Relaxed surfaces of Lu2Ag2Sn (P4/mbm)

Miller indices refer to the conventional cell with roughly a = 7.7 Å, c = 3.8 Å. A slab's termination, or an adsorbate's site, needn't be the most stable one. Unless it was free, the lattice is the bulk crystal's, which may come from another functional.

A (100) slab (8 Ag, 8 Lu and 4 Sn atoms), relaxed in r2SCAN:
20
Lattice="3.7944 0 0 0 7.6872 0 0 0 29.3679" pbc="T T F"
Ag 1.897 0.893 7.801
Lu 0 6.035 7.884
Sn 1.897 3.721 8.886
Ag 1.897 6.79 9.919
Lu 0 1.37 10.161
Lu 0 5.23 11.48
Ag 1.897 2.931 11.764
Sn 1.897 0.103 12.776
Ag 1.897 4.897 13.735
Lu 0 2.626 14.06
Lu 0 6.469 15.308
Ag 1.897 1.053 15.633
Sn 1.897 3.947 16.592
Ag 1.897 6.775 17.603
Lu 0 1.386 17.888
Lu 0 5.213 19.207
Ag 1.897 2.946 19.449
Sn 1.897 7.565 20.481
Lu 0 2.191 21.484
Ag 1.897 4.737 21.567

A (100) slab (16 Ag, 16 Lu and 8 Sn atoms), relaxed in r2SCAN:
40
Lattice="3.7944 0 0 0 15.3744 0 0 0 30.6144" pbc="T T F"
Sn 1.897 11.17 7.869
Ag 1.897 14.099 8.139
Ag 1.897 6.627 8.159
Lu 0 8.857 9.022
Lu 0 0.928 9.123
Lu 0 5.362 10.123
Lu 0 12.814 10.071
Ag 1.897 2.955 10.198
Ag 1.897 10.48 10.627
Sn 1.897 15.322 11.539
Sn 1.897 7.748 11.557
Ag 1.897 4.808 12.33
Ag 1.897 12.541 12.432
Lu 0 2.522 12.574
Lu 0 10.312 12.92
Lu 0 6.345 13.997
Lu 0 14.06 14.059
Ag 1.897 0.97 14.272
Ag 1.897 8.645 14.343
Sn 1.897 3.799 15.216
Sn 1.897 11.575 15.399
Ag 1.897 6.729 16.272
Ag 1.897 14.405 16.342
Lu 0 1.314 16.555
Lu 0 9.029 16.617
Lu 0 5.063 17.695
Lu 0 12.852 18.041
Ag 1.897 2.834 18.183
Ag 1.897 10.567 18.284
Sn 1.897 0.052 19.076
Sn 1.897 7.627 19.057
Ag 1.897 4.894 19.988
Ag 1.897 12.42 20.417
Lu 0 2.561 20.544
Lu 0 10.012 20.491
Lu 0 14.446 21.492
Lu 0 6.517 21.592
Ag 1.897 1.275 22.475
Ag 1.897 8.747 22.455
Sn 1.897 4.204 22.745

A (310) slab (20 Ag, 20 Lu and 10 Sn atoms), relaxed in r2SCAN:
50
Lattice="3.7944 0 0 0 24.3091 0 0 0 26.1577" pbc="T T F"
Ag 1.897 21.616 7.221
Ag 1.897 7.532 7.848
Lu 0 14.602 7.93
Ag 1.897 1.747 8.092
Lu 0 9.918 8.131
Sn 1.897 17.126 8.329
Sn 1.897 4.645 8.422
Ag 1.897 12.229 8.463
Lu 0 19.795 8.707
Lu 0 23.419 8.708
Lu 0 6.813 10.062
Ag 1.897 14.554 10.098
Lu 0 2.756 10.254
Ag 1.897 0.448 10.531
Sn 1.897 9.644 10.689
Ag 1.897 18.808 10.708
Sn 1.897 21.735 10.758
Lu 0 12.405 10.852
Lu 0 16.532 11.167
Ag 1.897 4.777 11.291
Ag 1.897 7.272 12.427
Lu 0 23.943 12.618
Lu 0 19.847 12.787
Ag 1.897 11.583 12.943
Sn 1.897 2.431 13.079
Sn 1.897 14.585 13.079
Ag 1.897 17.588 13.215
Lu 0 9.324 13.371
Lu 0 5.228 13.54
Ag 1.897 21.899 13.731
Ag 1.897 0.085 14.867
Lu 0 12.639 14.99
Lu 0 16.766 15.305
Sn 1.897 7.436 15.399
Ag 1.897 10.363 15.45
Sn 1.897 19.527 15.469
Ag 1.897 4.414 15.627
Lu 0 2.106 15.903
Ag 1.897 14.617 16.059
Lu 0 22.358 16.096
Lu 0 5.752 17.449
Lu 0 9.376 17.451
Sn 1.897 0.217 17.736
Ag 1.897 16.942 17.695
Sn 1.897 12.045 17.829
Lu 0 19.253 18.027
Ag 1.897 3.115 18.065
Lu 0 14.569 18.227
Ag 1.897 21.639 18.31
Ag 1.897 7.555 18.937

A (110) slab (12 Ag, 12 Lu and 6 Sn atoms), relaxed in r2SCAN with the first 12 atoms held:
30
Lattice="3.7944 0 0 0 10.8714 0 0 0 31.0935" pbc="T T F"
Ag 1.897 8.154 12.602
Lu 0 2.718 13.056
Sn 1.897 0 13.937
Sn 1.897 5.436 13.937
Lu 0 8.154 14.819
Ag 1.897 2.718 15.272
Lu 0 0.881 16.655
Lu 0 4.554 16.655
Ag 1.897 6.771 16.655
Ag 1.897 9.536 16.655
Ag 1.897 2.718 18.038
Lu 0 8.154 18.491
Lu 0 8.154 7.873
Sn 1.897 5.501 8.518
Sn 1.897 10.806 8.518
Lu 0 2.718 9.209
Ag 1.897 8.154 9.918
Ag 1.897 1.361 11.122
Ag 1.897 4.074 11.122
Lu 0 6.288 11.287
Lu 0 10.019 11.287
Sn 1.897 0.095 19.295
Sn 1.897 5.341 19.295
Lu 0 2.718 20.451
Ag 1.897 8.154 20.66
Lu 0 6.205 21.811
Lu 0 10.102 21.811
Ag 1.897 1.367 22.497
Ag 1.897 4.068 22.497
Ag 1.897 8.154 23.392

A (210) slab (24 Ag, 24 Lu and 12 Sn atoms), relaxed in r2SCAN with the first 22 atoms held:
60
Lattice="3.7944 0 0 0 34.3783 0 0 0 25.5535" pbc="T T F"
Sn 1.897 8.595 11.058
Sn 1.897 25.784 11.058
Ag 1.897 1.312 11.495
Ag 1.897 5.594 11.465
Ag 1.897 18.501 11.495
Ag 1.897 22.783 11.465
Lu 0 3.415 12.196
Lu 0 20.604 12.196
Lu 0 10.894 12.754
Sn 1.897 13.751 12.777
Lu 0 16.608 12.8
Lu 0 28.083 12.754
Sn 1.897 30.94 12.777
Lu 0 33.798 12.8
Lu 0 6.899 13.357
Lu 0 24.088 13.357
Ag 1.897 4.719 14.089
Ag 1.897 9.002 14.058
Ag 1.897 21.909 14.089
Ag 1.897 26.191 14.058
Sn 1.897 1.719 14.496
Sn 1.897 18.908 14.496
Ag 1.897 7.908 7.71
Ag 1.897 25.107 7.653
Ag 1.897 29.714 7.942
Sn 1.897 32.65 7.908
Ag 1.897 12.243 7.958
Lu 0 27.145 8.832
Lu 0 9.941 8.875
Lu 0 0.627 9.219
Lu 0 6.208 9.334
Sn 1.897 3.398 9.418
Lu 0 18.082 9.375
Sn 1.897 20.708 9.379
Lu 0 23.495 9.356
Lu 0 13.741 10.027
Lu 0 30.921 9.95
Ag 1.897 15.95 10.408
Ag 1.897 28.688 10.528
Ag 1.897 11.529 10.607
Ag 1.897 33.079 10.69
Ag 1.897 15.973 14.946
Ag 1.897 28.802 14.864
Ag 1.897 33.193 15.026
Ag 1.897 11.552 15.145
Lu 0 13.761 15.526
Lu 0 30.96 15.603
Sn 1.897 24.105 16.135
Lu 0 4.008 16.198
Sn 1.897 6.795 16.175
Lu 0 9.421 16.179
Lu 0 21.295 16.22
Lu 0 26.876 16.334
Lu 0 0.358 16.721
Lu 0 17.562 16.678
Ag 1.897 15.26 17.596
Sn 1.897 29.231 17.645
Ag 1.897 32.167 17.611
Ag 1.897 19.595 17.843
Ag 1.897 2.396 17.9

A (201) slab (16 Ag, 16 Lu and 8 Sn atoms), relaxed in r2SCAN with the first 20 atoms held:
40
Lattice="7.6872 0 0 0 10.802 0 0 0 24.7148" pbc="T T F"
Ag 6.709 4.625 10.32
Ag 4.821 10.026 10.32
Lu 6.389 1.672 10.569
Lu 5.142 7.073 10.569
Sn 3.844 3.929 11.007
Sn 0 9.33 11.007
Lu 2.545 0.785 11.445
Lu 1.299 6.186 11.445
Ag 0.978 3.233 11.694
Ag 2.866 8.634 11.694
Ag 4.821 1.89 13.021
Ag 6.709 7.291 13.021
Lu 6.389 4.338 13.27
Lu 5.142 9.739 13.27
Sn 0 1.194 13.708
Sn 3.844 6.595 13.708
Lu 2.545 3.451 14.145
Lu 1.299 8.852 14.145
Ag 2.866 0.498 14.394
Ag 0.978 5.899 14.394
Ag 6.662 1.971 7.672
Ag 4.869 7.372 7.672
Lu 5.004 4.319 8.084
Lu 6.527 9.72 8.084
Sn 3.854 1.306 8.364
Sn 7.677 6.707 8.364
Ag 1.075 0.646 8.825
Lu 1.392 3.519 8.757
Ag 2.768 6.047 8.825
Lu 2.452 8.92 8.757
Ag 4.919 4.476 15.89
Ag 6.612 9.877 15.89
Lu 5.236 1.604 15.958
Lu 6.295 7.005 15.958
Sn 0.01 3.817 16.351
Sn 3.833 9.218 16.351
Lu 1.16 0.804 16.631
Lu 2.683 6.205 16.631
Ag 2.818 3.151 17.043
Ag 1.025 8.552 17.043

A (211) slab (40 Ag, 40 Lu and 20 Sn atoms), relaxed in r2SCAN with the first 34 atoms held:
100
Lattice="10.802 0 0 5.3315 16.2954 0 0 0 27.9784" pbc="T T F"
Ag 1.959 2.932 11.743
Ag 4.625 11.08 11.743
Ag 5.968 7.014 11.766
Ag 8.634 15.162 11.766
Lu 9.808 3.317 11.872
Lu 12.474 11.465 11.872
Sn 6.664 2.237 12.715
Sn 9.33 10.385 12.715
Lu 3.52 1.157 13.559
Lu 6.186 9.305 13.559
Ag 0.567 1.542 13.688
Ag 10.026 5.608 13.665
Ag 3.233 9.69 13.688
Ag 12.692 13.756 13.665
Lu 7.073 5.388 14.006
Sn 3.929 6.759 13.989
Lu 11.587 8.129 13.972
Lu 9.739 13.536 14.006
Sn 6.595 14.906 13.989
Lu 14.253 16.277 13.972
Ag 4.625 3.827 14.291
Ag 8.634 7.909 14.313
Ag 7.291 11.975 14.291
Ag 11.3 16.057 14.313
Lu 1.672 4.212 14.42
Lu 4.338 12.36 14.42
Sn 9.33 3.132 15.263
Sn 11.996 11.28 15.263
Lu 6.186 2.052 16.107
Lu 8.852 10.2 16.107
Ag 3.233 2.437 16.235
Ag 12.692 6.503 16.213
Ag 5.899 10.585 16.235
Ag 15.357 14.651 16.213
Sn 1.585 0.604 7.916
Ag 4.604 3.736 8.524
Ag 8.711 7.92 8.541
Ag 11.415 16.095 8.546
Ag 7.255 11.905 8.607
Lu 14.188 15.372 8.731
Sn 9.24 4.795 8.821
Lu 11.459 7.142 8.785
Sn 11.926 13.007 8.83
Ag 5.998 14.294 8.939
Lu 8.904 14.546 8.891
Ag 9.985 1.903 9.04
Lu 1.489 3.644 8.996
Lu 6.284 6.281 8.955
Ag 3.317 6.077 9.075
Ag 12.619 10.113 9.081
Lu 4.151 11.924 9.09
Lu 7.033 2.402 9.495
Lu 9.658 10.507 9.522
Sn 6.409 9.408 9.894
Sn 3.809 1.303 10.069
Lu 3.512 8.385 10.917
Lu 0.809 0.205 11.02
Ag 10.052 12.89 11.114
Ag 8.711 0.659 11.173
Ag 7.409 4.741 11.17
Ag 11.406 8.779 11.18
Lu 4.408 4.44 11.367
Lu 8.902 7.29 11.396
Lu 7.053 12.624 11.386
Lu 11.556 15.435 11.393
Sn 12.134 5.838 11.592
Sn 14.782 14.02 11.601
Sn 6.526 7.679 16.386
Sn 9.21 15.793 16.378
Lu 0.805 0.893 16.592
Lu 9.758 6.227 16.582
Lu 3.451 9.078 16.611
Lu 12.436 14.378 16.586
Ag 7.254 4.738 16.798
Ag 11.251 8.776 16.809
Ag 9.949 12.858 16.806
Ag 8.608 0.627 16.864
Lu 7.049 13.312 16.958
Lu 4.346 5.132 17.062
Sn 4.049 12.214 17.909
Sn 1.449 4.109 18.084
Lu 9.002 3.011 18.456
Lu 11.627 11.115 18.484
Lu 3.707 1.593 18.888
Ag 6.041 3.404 18.898
Ag 4.541 7.441 18.903
Ag 8.675 11.615 18.939
Lu 12.376 7.236 19.023
Lu 6.369 9.873 18.982
Ag 7.191 15.518 19.039
Sn 6.735 0.51 19.148
Lu 15.088 15.267 19.087
Lu 7.202 6.375 19.193
Sn 9.42 8.722 19.157
Lu 9.804 14.441 19.247
Ag 0.603 1.612 19.372
Ag 9.949 5.597 19.437
Ag 12.576 13.717 19.432
Ag 3.254 9.781 19.454
Sn 6.274 12.913 20.062

A (001) slab (12 Ag, 12 Lu and 6 Sn atoms), relaxed in r2SCAN with the first 10 atoms held:
30
Lattice="7.6872 0 0 0 7.6872 0 0 0 24.7261" pbc="T T F"
Lu 2.545 1.299 11.414
Lu 6.389 2.545 11.414
Lu 1.299 5.142 11.414
Lu 5.142 6.389 11.414
Sn 0 0 13.312
Ag 4.821 0.978 13.312
Ag 0.978 2.866 13.312
Sn 3.844 3.844 13.312
Ag 6.709 4.821 13.312
Ag 2.866 6.709 13.312
Lu 2.553 1.291 7.685
Lu 6.397 2.553 7.685
Lu 1.291 5.134 7.685
Lu 5.134 6.397 7.685
Sn 0 0 9.286
Sn 3.844 3.844 9.286
Ag 4.828 0.984 9.506
Ag 0.984 2.86 9.506
Ag 6.703 4.828 9.506
Ag 2.86 6.703 9.506
Lu 2.559 1.285 15.233
Lu 6.402 2.559 15.233
Lu 1.285 5.129 15.233
Lu 5.129 6.402 15.233
Sn 0 0 16.617
Sn 3.844 3.844 16.617
Ag 4.839 0.996 17.112
Ag 0.996 2.848 17.112
Ag 6.691 4.839 17.112
Ag 2.848 6.691 17.112

A (111) slab (16 Ag, 16 Lu and 8 Sn atoms), relaxed in r2SCAN:
40
Lattice="8.5727 0 0 1.6795 8.4066 0 0 0 27.6854" pbc="T T F"
Ag 8.799 2.056 7.684
Lu 6.005 1.142 8.372
Ag 5.182 7.862 8.464
Sn 8.089 6.521 8.966
Sn 2.906 2.33 9.086
Lu 5.169 5.077 9.274
Lu 2.331 8.106 9.348
Ag 1.988 5.023 9.585
Lu 8.225 3.303 10.197
Ag 5.344 2.639 10.708
Ag 6.907 0.391 11.036
Lu 5.669 8.387 11.246
Ag 3.598 6.348 11.388
Lu 9.288 6.261 12.144
Lu 2.956 3.506 12.25
Sn 6.197 5.018 12.27
Sn 0.853 0.759 12.479
Ag 8.636 3.534 13.078
Lu 6.236 1.907 13.451
Ag 7.072 7.501 13.666
Ag 3.355 1.049 14.02
Lu 4.191 6.643 14.235
Ag 1.792 5.016 14.608
Sn 9.574 7.791 15.207
Sn 4.23 3.532 15.416
Lu 7.472 5.044 15.435
Lu 1.139 2.289 15.541
Ag 6.83 2.202 16.297
Lu 4.758 0.163 16.439
Ag 3.52 8.159 16.65
Ag 5.084 5.911 16.977
Lu 2.203 5.248 17.489
Ag 8.44 3.527 18.101
Lu 8.097 0.444 18.338
Lu 5.258 3.473 18.412
Sn 7.521 6.221 18.599
Sn 2.338 2.029 18.72
Ag 5.245 0.688 19.221
Lu 4.423 7.409 19.313
Ag 1.628 6.494 20.001

A (221) slab (20 Ag, 20 Lu and 10 Sn atoms), relaxed in r2SCAN with the first 16 atoms held:
50
Lattice="10.802 0 0 5.3315 9.3947 0 0 0 26.2876" pbc="T T F"
Lu 9.06 2.131 11.322
Lu 3.659 3.151 12.039
Ag 11.509 3.556 12.02
Lu 12.613 6.325 12.039
Ag 4.764 5.919 12.059
Lu 7.212 7.345 12.756
Ag 3.442 0.459 13.144
Sn 6.803 3.962 13.144
Ag 10.165 7.464 13.144
Sn 14.87 8.659 13.144
Lu 6.395 0.579 13.532
Lu 0.994 1.599 14.249
Ag 8.843 2.004 14.229
Lu 9.948 4.772 14.249
Ag 12.9 4.367 14.268
Lu 4.546 5.793 14.965
Lu 2.181 0.38 8.136
Ag 9.809 7.609 8.097
Lu 7.12 0.929 8.452
Ag 10.212 1.249 8.563
Sn 4.272 2.528 8.738
Ag 8.796 3.551 8.734
Sn 12.509 7.163 8.73
Lu 11.873 3.739 9.202
Ag 7.484 7.299 9.626
Ag 3.514 5.176 9.676
Lu 4.641 8.038 9.888
Lu 6.426 4.658 9.985
Lu 9.839 8.913 10.596
Ag 6.092 1.965 10.987
Sn 9.492 5.516 10.959
Ag 12.854 9.005 10.969
Sn 1.397 0.853 11.092
Sn 12.21 7.07 15.195
Sn 4.115 2.408 15.329
Ag 7.515 5.959 15.301
Ag 6.085 8.313 15.318
Lu 9.1 8.405 15.692
Lu 7.181 3.266 16.302
Lu 14.297 9.28 16.399
Ag 10.093 2.748 16.611
Ag 6.123 0.625 16.662
Lu 12.536 4.184 17.085
Sn 9.334 5.395 17.549
Sn 1.098 0.76 17.557
Ag 4.811 4.372 17.554
Ag 14.197 6.675 17.724
Lu 6.487 6.995 17.836
Ag 3.798 0.315 18.191
Lu 11.426 7.544 18.152

A (101) slab (16 Ag, 16 Lu and 8 Sn atoms), relaxed in r2SCAN with the first 15 atoms held:
40
Lattice="7.6872 0 0 0 8.5727 0 0 0 28.7081" pbc="T T F"
Ag 2.866 3.322 11.888
Lu 6.389 7.321 12.03
Lu 2.545 6.203 12.582
Ag 6.709 1.629 12.724
Sn 3.844 0.752 13.157
Ag 0.978 8.448 13.589
Lu 5.142 3.874 13.731
Lu 1.299 2.756 14.283
Ag 4.821 6.755 14.425
Sn 0 5.878 14.858
Ag 2.866 5.001 15.291
Lu 6.389 0.427 15.433
Lu 2.545 7.882 15.984
Ag 6.709 3.308 16.126
Sn 3.844 2.432 16.559
Ag 4.896 3.268 7.722
Ag 2.745 1.627 8.389
Sn 7.679 2.764 8.517
Lu 6.35 5.588 8.824
Ag 6.777 0.026 9.234
Lu 2.53 4.506 9.178
Sn 3.865 7.592 9.643
Ag 1.018 6.819 10.095
Lu 5.019 2.055 10.332
Lu 1.393 0.998 10.875
Ag 4.797 5.063 11.087
Sn 7.68 4.103 11.392
Ag 0.975 1.591 17.053
Lu 5.257 5.572 17.138
Lu 1.163 4.54 17.68
Ag 4.863 8.454 17.797
Sn 0.038 7.781 18.491
Ag 2.933 6.656 18.598
Lu 6.263 2.187 18.886
Lu 2.707 1.045 19.351
Ag 6.656 4.921 19.79
Sn 3.854 4.093 19.892
Ag 1.067 3.253 20.287
Lu 5.16 7.222 20.38
Lu 1.368 6.216 20.829

A (201) slab (12 Ag, 12 Lu and 6 Sn atoms), relaxed in r2SCAN with the first 16 atoms held:
30
Lattice="7.6872 0 0 0 10.802 0 0 0 22.0145" pbc="T T F"
Ag 6.662 1.906 6.419
Ag 4.869 7.307 6.419
Lu 4.994 4.263 6.859
Lu 6.537 9.664 6.859
Sn 3.841 1.279 7.138
Sn 0.003 6.68 7.138
Lu 1.392 3.479 7.527
Lu 2.452 8.88 7.527
Ag 1.066 0.605 7.603
Ag 2.778 6.006 7.603
Ag 6.709 4.625 9.07
Ag 4.821 10.026 9.07
Lu 6.389 1.672 9.319
Lu 5.142 7.073 9.319
Sn 3.844 3.929 9.757
Sn 0 9.33 9.757
Lu 2.586 0.807 10.221
Lu 1.258 6.208 10.221
Ag 0.925 3.214 10.457
Ag 2.919 8.616 10.457
Ag 4.919 1.853 11.936
Ag 6.612 7.254 11.936
Lu 6.275 4.386 11.996
Lu 5.256 9.787 11.996
Sn 0.01 1.162 12.384
Sn 3.834 6.563 12.384
Lu 2.672 3.583 12.647
Lu 1.172 8.984 12.647
Ag 2.833 0.537 13.116
Ag 1.011 5.938 13.116

A (201) slab with H added as an adsorbate (12 Ag, 1 H, 12 Lu and 6 Sn atoms), relaxed in r2SCAN with the first 16 atoms held:
31
Lattice="7.6872 0 0 0 10.802 0 0 0 22.0145" pbc="T T F"
Ag 6.662 1.906 6.419
Ag 4.869 7.307 6.419
Lu 4.994 4.263 6.859
Lu 6.537 9.664 6.859
Sn 3.841 1.279 7.138
Sn 0.003 6.68 7.138
Lu 1.392 3.479 7.527
Lu 2.452 8.88 7.527
Ag 1.066 0.605 7.603
Ag 2.778 6.006 7.603
Ag 6.709 4.625 9.07
Ag 4.821 10.026 9.07
Lu 6.389 1.672 9.319
Lu 5.142 7.073 9.319
Sn 3.844 3.929 9.757
Sn 0 9.33 9.757
Lu 2.561 0.785 10.212
Lu 1.248 6.256 10.206
Ag 0.95 3.226 10.398
Ag 2.95 8.644 10.553
Ag 4.885 1.885 11.894
Lu 6.354 4.337 12
Lu 5.34 9.88 11.965
Ag 6.532 7.195 12.074
Sn 3.81 6.376 12.256
Sn 0.023 1.39 12.51
Lu 1.032 9.055 12.631
Lu 2.575 3.501 12.672
Ag 2.853 0.471 13.077
Ag 1.055 5.957 13.083
H 6.712 8.884 13.209

A (201) slab with H added as an adsorbate (12 Ag, 1 H, 12 Lu and 6 Sn atoms), relaxed in r2SCAN with the first 16 atoms held:
31
Lattice="7.6872 0 0 0 10.802 0 0 0 22.0145" pbc="T T F"
Ag 6.662 1.906 6.419
Ag 4.869 7.307 6.419
Lu 4.994 4.263 6.859
Lu 6.537 9.664 6.859
Sn 3.841 1.279 7.138
Sn 0.003 6.68 7.138
Lu 1.392 3.479 7.527
Lu 2.452 8.88 7.527
Ag 1.066 0.605 7.603
Ag 2.778 6.006 7.603
Ag 6.709 4.625 9.07
Ag 4.821 10.026 9.07
Lu 6.389 1.672 9.319
Lu 5.142 7.073 9.319
Sn 3.844 3.929 9.757
Sn 0 9.33 9.757
Lu 2.542 0.829 10.205
Lu 1.263 6.18 10.215
Ag 2.885 8.577 10.347
Ag 0.884 3.239 10.559
Ag 4.921 1.817 11.921
Ag 6.644 7.355 11.909
Lu 6.199 4.467 11.961
Sn 7.649 0.878 12.201
Lu 4.929 9.703 12.191
Sn 3.847 6.643 12.453
Lu 2.782 3.653 12.638
Lu 1.413 8.905 12.712
Ag 0.967 5.899 13.081
Ag 2.739 0.733 13.189
H 3.217 9.691 13.656

A (201) slab (12 Ag, 12 Lu and 6 Sn atoms), relaxed in r2SCAN with the first 16 atoms held:
30
Lattice="7.6872 0 0 0 10.802 0 0 0 22.0145" pbc="T T F"
Ag 6.662 1.906 6.419
Ag 4.869 7.307 6.419
Lu 4.994 4.263 6.859
Lu 6.537 9.664 6.859
Sn 3.841 1.279 7.138
Sn 0.003 6.68 7.138
Lu 1.392 3.479 7.527
Lu 2.452 8.88 7.527
Ag 1.066 0.605 7.603
Ag 2.778 6.006 7.603
Ag 6.709 4.625 9.07
Ag 4.821 10.026 9.07
Lu 6.389 1.672 9.319
Lu 5.142 7.073 9.319
Sn 3.844 3.929 9.757
Sn 0 9.33 9.757
Lu 2.56 0.781 10.218
Lu 1.261 6.242 10.215
Ag 0.948 3.208 10.391
Ag 2.946 8.638 10.551
Ag 4.887 1.897 11.9
Ag 6.587 7.254 11.949
Lu 6.367 4.351 12.022
Lu 5.339 9.868 11.966
Sn 3.854 6.391 12.267
Sn 0.006 1.35 12.524
Lu 1.056 9.083 12.64
Lu 2.555 3.532 12.668
Ag 2.857 0.514 13.099
Ag 1.044 6.014 13.115

A (201) slab with N added as an adsorbate (12 Ag, 12 Lu, 1 N and 6 Sn atoms), relaxed in r2SCAN with the first 16 atoms held:
31
Lattice="7.6872 0 0 0 10.802 0 0 0 22.0145" pbc="T T F"
Ag 6.662 1.906 6.419
Ag 4.869 7.307 6.419
Lu 4.994 4.263 6.859
Lu 6.537 9.664 6.859
Sn 3.841 1.279 7.138
Sn 0.003 6.68 7.138
Lu 1.392 3.479 7.527
Lu 2.452 8.88 7.527
Ag 1.066 0.605 7.603
Ag 2.778 6.006 7.603
Ag 6.709 4.625 9.07
Ag 4.821 10.026 9.07
Lu 6.389 1.672 9.319
Lu 5.142 7.073 9.319
Sn 3.844 3.929 9.757
Sn 0 9.33 9.757
Lu 2.617 0.814 10.188
Ag 0.955 3.103 10.385
Lu 1.29 6.124 10.41
Ag 2.891 8.59 10.393
Ag 4.942 2.011 11.894
Lu 6.491 4.543 12.048
Ag 6.654 7.455 11.989
Lu 5.124 9.877 12.039
N 0.921 4.709 12.059
Sn 7.631 1.065 12.24
Sn 3.904 6.964 12.646
Lu 2.791 4.013 12.669
Lu 1.338 9.203 12.676
Ag 2.753 0.924 13.088
Ag 1.062 6.54 13.516

A (201) slab with N added as an adsorbate (12 Ag, 12 Lu, 1 N and 6 Sn atoms), relaxed in r2SCAN with the first 16 atoms held:
31
Lattice="7.6872 0 0 0 10.802 0 0 0 22.0145" pbc="T T F"
Ag 6.662 1.906 6.419
Ag 4.869 7.307 6.419
Lu 4.994 4.263 6.859
Lu 6.537 9.664 6.859
Sn 3.841 1.279 7.138
Sn 0.003 6.68 7.138
Lu 1.392 3.479 7.527
Lu 2.452 8.88 7.527
Ag 1.066 0.605 7.603
Ag 2.778 6.006 7.603
Ag 6.709 4.625 9.07
Ag 4.821 10.026 9.07
Lu 6.389 1.672 9.319
Lu 5.142 7.073 9.319
Sn 3.844 3.929 9.757
Sn 0 9.33 9.757
Lu 2.561 0.829 10.208
Lu 1.334 6.168 10.217
Ag 2.899 8.604 10.388
Ag 0.898 3.235 10.588
Ag 4.938 1.749 11.846
Ag 6.676 7.286 11.821
Lu 5.167 9.689 12.041
Lu 6.161 4.472 12.113
Sn 7.681 0.911 12.227
Lu 1.312 8.883 12.693
Lu 2.904 3.714 12.806
Sn 3.919 6.867 12.878
Ag 2.811 0.561 13.091
Ag 1.027 5.919 13.053
N 4.521 4.834 13.313
